Relaxed structures from a DFT study of F on N's site next to a vacancy of Ga in GaN (P63mc)

They can include metastable forms, forms that only their symmetry keeps from distorting, and reference structures, such as a clean host or a free molecule. Many lattices were held, and may come from another functional. Learned potentials proposed many of the starting structures, and made any amorphous part.

A supercell with the defect (1 F, 77 Ga and 77 N atoms, charge +1), relaxed in HSE06:
155
Lattice="11.1438 -2.7574 5.1846 -1.592 -8.2721 10.3692 6.3679 -5.5148 -10.3692" pbc="T T T"
N 7.963 -6.433 -8.404
Ga 6.36 -7.354 -7.789
N 6.363 -7.354 -5.826
N 9.555 -7.358 -5.825
N 12.738 -7.357 -5.818
N 4.766 -4.598 -5.825
Ga 6.372 -9.189 -5.184
Ga 7.959 -6.455 -5.218
Ga 4.771 -6.437 -5.19
Ga 11.149 -6.442 -5.195
N 6.368 -9.191 -3.227
N 9.551 -9.192 -3.226
N 12.735 -9.192 -3.227
N 15.917 -9.193 -3.24
N 4.776 -6.434 -3.229
N 7.958 -6.446 -3.231
N 11.14 -6.44 -3.243
N 3.182 -3.675 -3.229
N 6.355 -3.671 -3.23
Ga 7.949 -4.601 -2.829
Ga 4.771 -10.114 -2.587
Ga 7.958 -10.113 -2.59
Ga 11.147 -10.112 -2.594
Ga 14.331 -10.112 -2.598
Ga 6.353 -7.363 -2.599
Ga 9.563 -7.361 -2.606
Ga 12.737 -7.356 -2.593
Ga 15.912 -7.359 -2.604
Ga 4.758 -4.602 -2.601
F 7.755 -4.712 -0.732
N 11.36 -4.714 -0.718
N 6.37 -12.866 -0.624
N 4.77 -10.112 -0.633
N 7.958 -10.107 -0.633
N 11.145 -10.108 -0.639
N 14.329 -10.116 -0.639
N 3.184 -7.353 -0.637
N 6.357 -7.357 -0.641
N 12.733 -7.362 -0.637
N 9.548 -7.344 -0.646
N 4.765 -4.602 -0.642
N 3.189 -1.841 -0.63
Ga 4.767 -11.955 0.004
Ga 14.33 -11.952 0.002
Ga 7.956 -11.949 0.008
Ga 11.143 -11.943 0.006
Ga 6.353 -9.217 0.006
Ga 9.559 -9.214 0.004
Ga 12.744 -9.2 0.002
Ga 11.142 -6.468 0.041
Ga 4.761 -6.441 0.013
Ga 14.321 -6.431 -0.001
Ga 3.151 -3.676 0.006
Ga 1.584 -0.921 0.004
Ga 7.954 -6.622 0.07
Ga 6.199 -3.586 0.071
N 9.557 -14.71 1.956
N 4.776 -11.948 1.965
N 7.961 -11.947 1.964
N 11.145 -11.946 1.957
N 14.329 -11.949 1.955
N 3.181 -9.189 1.956
N 6.367 -9.186 1.957
N 9.551 -9.184 1.953
N 12.738 -9.191 1.954
N 1.592 -6.434 1.957
N 4.773 -6.435 1.958
N 7.954 -6.43 1.951
N 11.144 -6.437 1.966
N 3.186 -3.681 1.956
N 6.366 -3.683 1.953
N 9.56 -3.671 2.001
Ga 6.366 -12.868 2.592
Ga 9.557 -12.867 2.59
Ga 12.74 -12.867 2.598
Ga 4.77 -10.109 2.589
Ga 7.96 -10.106 2.59
Ga 11.146 -10.107 2.59
Ga 14.323 -10.115 2.592
Ga 3.178 -7.355 2.597
Ga 6.356 -7.35 2.608
Ga 12.733 -7.353 2.596
Ga 9.561 -7.347 2.61
Ga 1.589 -4.597 2.596
Ga 4.769 -4.605 2.611
Ga 8.017 -4.562 2.567
Ga 11.107 -4.565 2.57
Ga 3.185 -1.842 2.589
Ga 6.378 -1.832 2.61
N 9.557 -12.87 4.549
N 12.736 -12.866 4.548
N 4.775 -10.106 4.545
N 7.963 -10.105 4.548
N 11.145 -10.108 4.541
N 6.368 -7.352 4.55
N 12.73 -7.359 4.548
N 7.948 -4.604 4.544
N 14.327 -15.612 4.556
N 6.367 -12.867 4.569
N 1.601 -10.107 4.55
N 3.188 -7.35 4.551
N 9.548 -7.349 4.55
N 1.594 -4.593 4.55
N 4.776 -4.596 4.553
N 11.156 -4.601 4.555
Ga 12.743 -14.706 5.186
Ga 14.323 -11.95 5.188
Ga 4.753 -11.94 5.152
Ga 7.975 -11.94 5.15
Ga 11.153 -11.943 5.175
Ga 3.188 -9.185 5.188
Ga 6.366 -9.186 5.175
Ga 9.561 -9.184 5.178
Ga 12.734 -9.193 5.188
Ga 1.603 -6.427 5.191
Ga 4.778 -6.433 5.191
Ga 7.958 -6.426 5.189
Ga 11.141 -6.426 5.186
Ga 3.186 -3.681 5.187
Ga 6.376 -3.683 5.188
Ga 9.552 -3.676 5.154
N 12.729 -14.702 7.144
N 11.146 -11.942 7.127
N 3.184 -9.192 7.145
N 6.362 -9.192 7.128
N 9.559 -9.193 7.128
N 1.593 -6.433 7.145
N 4.776 -6.436 7.143
N 7.96 -6.44 7.144
N 11.144 -6.438 7.142
N 7.961 -11.948 7.153
Ga 9.563 -12.872 7.732
Ga 7.962 -10.1 7.733
Ga 12.734 -12.866 7.779
Ga 1.588 -10.11 7.784
Ga 4.775 -10.096 7.765
Ga 11.146 -10.109 7.777
Ga 0 -7.352 7.795
Ga 6.369 -7.352 7.779
Ga 9.554 -7.355 7.778
Ga 3.183 -7.349 7.778
N 4.782 -10.116 9.725
N 11.155 -10.104 9.733
N 7.966 -9.866 9.652
N 6.361 -7.35 9.734
N 3.185 -7.348 9.735
N 9.559 -7.349 9.734
Ga 11.18 -11.913 10.409
Ga 3.166 -9.172 10.375
Ga 6.339 -9.176 10.412
Ga 9.601 -9.178 10.409
N 11.153 -11.943 12.339
N 6.365 -9.188 12.337
N 9.561 -9.187 12.338
Ga 7.967 -10.156 12.94
